Relaxed surfaces of LaNiPb3 (Cmmm)

Miller indices refer to the conventional cell with roughly a = 4.7 Å, b = 25.4 Å, c = 4.7 Å. A slab's termination, or an adsorbate's site, needn't be the most stable one. Unless it was free, the lattice is the bulk crystal's, which may come from another functional.

A (010) slab (2 La, 2 Ni and 6 Pb atoms), relaxed in r2SCAN with the first 4 atoms held:
10
Lattice="4.6456 0 0 0 4.6894 0 0 0 24.9696" pbc="T T F"
La 0 2.345 10.515
Pb 2.323 0 11.555
Pb 2.323 2.345 13.415
La 0 0 14.455
Pb 0 0 7.31
Pb 2.323 2.345 8.068
Ni 2.323 0 9.003
Ni 2.323 2.345 15.966
Pb 2.323 0 16.901
Pb 0 2.345 17.66

A (131) slab (8 La, 8 Ni and 24 Pb atoms), relaxed in r2SCAN with the first 20 atoms held:
40
Lattice="6.6009 0 0 -1.6037 13.308 0 0 0 25.9612" pbc="T T F"
Ni 3.3 2.53 10.931
Pb 0.031 11.283 10.883
Pb 3.331 11.291 10.887
Pb 4.966 7.21 11.029
La 1.666 8.175 11.416
La 0 3.905 11.482
Pb 3.3 4.87 11.869
Pb 1.635 0.797 12.014
Pb 4.935 0.789 12.011
Ni 4.966 9.55 11.967
Pb 0 10.063 13.95
Pb 3.3 10.056 13.947
Ni -0.031 1.303 13.995
Pb 1.635 5.983 14.092
La 3.269 2.677 14.545
La 4.935 6.948 14.479
Pb -0.031 3.642 14.932
Ni 1.635 8.322 15.03
Pb 0 12.87 15.075
Pb 3.3 12.877 15.078
Pb 0.094 12.31 7.7
Pb 2.045 8.176 8.022
Pb 3.417 12.404 7.97
Pb -0.29 6.287 8.376
La 5.072 9.388 8.54
La 3.079 5.037 8.623
Pb 4.884 2.078 8.827
Pb 1.705 1.827 8.883
Ni 0.155 3.865 8.87
Ni 1.645 10.518 8.965
Ni 3.29 0.335 16.996
Ni 4.78 6.987 17.091
Pb 0.051 8.775 17.134
Pb 3.23 9.025 17.078
La 1.856 5.816 17.339
La -0.137 1.465 17.421
Pb 5.225 4.565 17.585
Pb 2.89 2.677 17.939
Pb -0.086 11.757 17.991
Pb 3.237 11.851 18.262

A (111) slab (8 La, 8 Ni and 24 Pb atoms), relaxed in r2SCAN with the first 14 atoms held:
40
Lattice="6.6009 0 0 1.6657 12.4627 0 0 0 28.0031" pbc="T T F"
Pb 3.3 10.738 12.165
Pb 6.601 10.746 12.166
Pb 1.635 1.288 12.567
Pb 4.935 1.28 12.566
Pb 1.635 6.825 13.307
La 4.935 7.856 13.445
Ni 1.635 9.324 13.641
Ni 6.57 2.265 14.362
La 3.269 3.733 14.559
Pb 6.57 4.763 14.696
Pb 3.269 10.309 15.437
Pb 6.57 10.301 15.436
Pb 1.604 0.843 15.837
Pb 4.904 0.851 15.838
Pb 7.123 5.834 8.2
La 3.595 4.417 8.426
Ni 6.42 3.449 8.669
Pb 6.569 10.902 8.819
Pb 3.23 11.079 9.026
Pb 1.715 1.693 9.194
Pb 4.944 1.439 9.351
Pb 4.858 7.276 9.598
La 1.639 8.249 10.282
Ni 4.973 9.599 10.545
Ni 3.286 2.751 11.138
La 6.691 4.107 11.245
Pb 3.535 5.262 11.597
Pb 4.669 6.327 16.406
La 1.514 7.482 16.758
Ni 4.919 8.837 16.865
Ni 3.232 1.99 17.458
La 6.566 3.339 17.721
Pb 3.346 4.313 18.405
Pb 3.261 10.15 18.653
Pb 6.49 9.896 18.809
Pb 4.975 0.51 18.978
Pb 1.635 0.687 19.184
Ni 1.785 8.139 19.334
La 4.61 7.172 19.577
Pb 1.082 5.755 19.803

A (110) slab (6 La, 6 Ni and 18 Pb atoms), relaxed in r2SCAN with the first 10 atoms held:
30
Lattice="4.6456 0 0 0 12.5735 0 0 0 28.8977" pbc="T T F"
Pb 0 1.048 12.427
Ni 2.323 2.241 12.654
Pb 2.323 4.717 13.124
La 0 7.566 13.664
Pb 2.323 10.206 14.165
Pb 2.323 0.619 14.732
La 0 3.258 15.233
Pb 2.323 6.107 15.774
Ni 2.323 8.584 16.244
Pb 0 9.777 16.471
Pb 0 3.103 7.535
Pb 2.323 5.929 8.18
Ni 2.323 3.451 8.627
La 0 8.408 9.316
Pb 2.323 10.938 9.395
Pb 2.323 1.375 10.05
La 0 4.163 10.725
Pb 2.323 6.903 11.095
Ni 2.323 9.389 11.693
Pb 0 10.711 11.708
Pb 0 0.113 17.189
Ni 2.323 1.435 17.205
Pb 2.323 3.922 17.803
La 0 6.662 18.173
Pb 2.323 9.45 18.847
Pb 2.323 12.46 19.503
La 0 2.417 19.582
Ni 2.323 7.373 20.271
Pb 2.323 4.895 20.718
Pb 0 7.722 21.363
